Relaxed structures: CuC2N3

Biaxial strain was applied to CuC2N3 in the (010) plane. Positive strain is tensile. The atoms and the rest of the lattice relaxed, so that the only stress is the imposed one.

CuC2N3 (Cmcm), relaxed in rVV10 (VASP):
{"group": "Cmcm", "cell": {"a": 3.427, "b": 5.861, "c": 15.931}, "sites": [["C", "8f", 0, 0.1672, 0.6774], ["Cu", "4a", 0, 0, 0], ["N", "4c", 0, 0.2644, 0.75], ["N", "8f", 0, 0.1054, 0.6071]]}

CuC2N3 (Cmcm), relaxed in LDA (our DFT code) (doubtful: it relaxed to a cell whose proportions differ from the given one's by over 8%):
{"group": "Cmcm", "cell": {"a": 3.315, "b": 5.574, "c": 15.672}, "sites": [["C", "8f", 0, 0.1719, 0.6765], ["Cu", "4a", 0, 0, 0], ["N", "4c", 0, 0.2701, 0.75], ["N", "8f", 0, 0.1076, 0.6056]]}

CuC2N3 (Cmcm), -1% biaxial strain in the (010) plane, relaxed in HSE06+D3 (VASP):
{"group": "Cmcm", "cell": {"a": 3.541, "b": 6.356, "c": 15.474}, "sites": [["C", "8f", 0, 0.1842, 0.1763], ["Cu", "4a", 0, 0, 0], ["N", "4c", 0, 0.2758, 0.25], ["N", "8f", 0, 0.1199, 0.106]]}

CuC2N3 (Cmcm), -1% biaxial strain in the (010) plane, relaxed in rVV10 (VASP) (doubtful: it relaxed to a cell whose proportions differ from the given one's by over 8%):
{"group": "Cmcm", "cell": {"a": 3.393, "b": 5.92, "c": 15.77}, "sites": [["C", "8f", 0, 0.1812, 0.1769], ["Cu", "4a", 0, 0, 0], ["N", "4c", 0, 0.2791, 0.25], ["N", "8f", 0, 0.1175, 0.1062]]}

CuC2N3 (Cmcm), -1% biaxial strain in the (010) plane, relaxed in r2SCAN+D3(BJ) (our DFT code) (doubtful: it relaxed to a cell whose proportions differ from the given one's by over 8%):
{"group": "Cmcm", "cell": {"a": 3.358, "b": 5.87, "c": 15.459}, "sites": [["C", "8f", 0, 0.1944, 0.1762], ["Cu", "4a", 0, 0, 0], ["N", "4c", 0, 0.2944, 0.25], ["N", "8f", 0, 0.1287, 0.1051]]}

CuC2N3 (Cmcm), -1% biaxial strain in the (010) plane, relaxed in LDA (our DFT code) (doubtful: it relaxed to a cell whose proportions differ from the given one's by over 8%):
{"group": "Cmcm", "cell": {"a": 3.281, "b": 5.626, "c": 15.501}, "sites": [["C", "8f", 0, 0.1873, 0.676], ["Cu", "4a", 0, 0, 0], ["N", "4c", 0, 0.2867, 0.75], ["N", "8f", 0, 0.1205, 0.6047]]}

CuC2N3 (Cmcm), +1% biaxial strain in the (010) plane, relaxed in HSE06+D3 (VASP):
{"group": "Cmcm", "cell": {"a": 3.613, "b": 6.157, "c": 15.787}, "sites": [["C", "8f", 0, 0.1632, 0.6772], ["Cu", "4a", 0, 0, 0], ["N", "4c", 0, 0.2545, 0.75], ["N", "8f", 0, 0.1018, 0.6075]]}

CuC2N3 (Cmcm), +1% biaxial strain in the (010) plane, relaxed in rVV10 (VASP) (doubtful: it relaxed to a cell whose proportions differ from the given one's by over 8%):
{"group": "Cmcm", "cell": {"a": 3.462, "b": 5.805, "c": 16.088}, "sites": [["C", "8f", 0, 0.1526, 0.6777], ["Cu", "4a", 0, 0, 0], ["N", "4c", 0, 0.2487, 0.75], ["N", "8f", 0, 0.0932, 0.6078]]}

CuC2N3 (Cmcm), +1% biaxial strain in the (010) plane, relaxed in r2SCAN+D3(BJ) (our DFT code):
{"group": "Cmcm", "cell": {"a": 3.426, "b": 5.767, "c": 15.772}, "sites": [["C", "8f", 0, 0.1685, 0.6771], ["Cu", "4a", 0, 0, 0], ["N", "4c", 0, 0.267, 0.75], ["N", "8f", 0, 0.1066, 0.6068]]}

CuC2N3 (Cmcm), +1% biaxial strain in the (010) plane, relaxed in LDA (our DFT code) (doubtful: it relaxed to a cell whose proportions differ from the given one's by over 8%):
{"group": "Cmcm", "cell": {"a": 3.348, "b": 5.531, "c": 15.814}, "sites": [["C", "8f", 0, 0.1575, 0.6768], ["Cu", "4a", 0, 0, 0], ["N", "4c", 0, 0.2543, 0.75], ["N", "8f", 0, 0.0957, 0.6062]]}

CuC2N3 (Cmcm), +2% biaxial strain in the (010) plane, relaxed in HSE06+D3 (VASP):
{"group": "Cmcm", "cell": {"a": 3.649, "b": 6.103, "c": 15.943}, "sites": [["C", "8f", 0, 0.1496, 0.6776], ["Cu", "4a", 0, 0, 0], ["N", "4c", 0, 0.2397, 0.75], ["N", "8f", 0, 0.0904, 0.6082]]}

CuC2N3 (Cmcm), +2% biaxial strain in the (010) plane, relaxed in rVV10 (VASP) (doubtful: it relaxed to a cell whose proportions differ from the given one's by over 8%):
{"group": "Cmcm", "cell": {"a": 3.496, "b": 5.753, "c": 16.247}, "sites": [["C", "8f", 0, 0.1358, 0.6781], ["Cu", "4a", 0, 0, 0], ["N", "4c", 0, 0.2304, 0.75], ["N", "8f", 0, 0.0794, 0.6084]]}

CuC2N3 (Cmcm), +2% biaxial strain in the (010) plane, relaxed in r2SCAN+D3(BJ) (our DFT code):
{"group": "Cmcm", "cell": {"a": 3.46, "b": 5.721, "c": 15.928}, "sites": [["C", "8f", 0, 0.1534, 0.6775], ["Cu", "4a", 0, 0, 0], ["N", "4c", 0, 0.2506, 0.75], ["N", "8f", 0, 0.094, 0.6075]]}

CuC2N3 (Cmcm), +2% biaxial strain in the (010) plane, relaxed in LDA (our DFT code) (doubtful: it relaxed to a cell whose proportions differ from the given one's by over 8%):
{"group": "Cmcm", "cell": {"a": 3.381, "b": 5.491, "c": 15.971}, "sites": [["C", "8f", 0, 0.1402, 0.6771], ["Cu", "4a", 0, 0, 0], ["N", "4c", 0, 0.2348, 0.75], ["N", "8f", 0, 0.0819, 0.6067]]}

CuC2N3 (Cmcm), +2% biaxial strain in the (010) plane, other dimensions held, relaxed in HSE06+D3 (VASP):
{"group": "Cmcm", "cell": {"a": 3.649, "b": 6.22, "c": 15.943}, "sites": [["C", "8f", 0, 0.1471, 0.6776], ["Cu", "4a", 0, 0, 0], ["N", "4c", 0, 0.2354, 0.75], ["N", "8f", 0, 0.0891, 0.6082]]}

CuC2N3 (Cmcm), +2% biaxial strain in the (010) plane, other dimensions held, relaxed in rVV10 (VASP) (doubtful: it relaxed to a cell whose proportions differ from the given one's by over 8%):
{"group": "Cmcm", "cell": {"a": 3.496, "b": 5.861, "c": 16.247}, "sites": [["C", "8f", 0, 0.1343, 0.678], ["Cu", "4a", 0, 0, 0], ["N", "4c", 0, 0.2269, 0.75], ["N", "8f", 0, 0.0789, 0.6083]]}

CuC2N3 (Cmcm), +2% biaxial strain in the (010) plane, other dimensions held, relaxed in r2SCAN+D3(BJ) (our DFT code):
{"group": "Cmcm", "cell": {"a": 3.46, "b": 5.817, "c": 15.928}, "sites": [["C", "8f", 0, 0.1512, 0.6775], ["Cu", "4a", 0, 0, 0], ["N", "4c", 0, 0.2467, 0.75], ["N", "8f", 0, 0.0926, 0.6075]]}

CuC2N3 (Cmcm), +2% biaxial strain in the (010) plane, other dimensions held, relaxed in LDA (our DFT code) (doubtful: it relaxed to a cell whose proportions differ from the given one's by over 8%):
{"group": "Cmcm", "cell": {"a": 3.381, "b": 5.572, "c": 15.971}, "sites": [["C", "8f", 0, 0.1385, 0.6771], ["Cu", "4a", 0, 0, 0], ["N", "4c", 0, 0.2314, 0.75], ["N", "8f", 0, 0.0809, 0.6067]]}
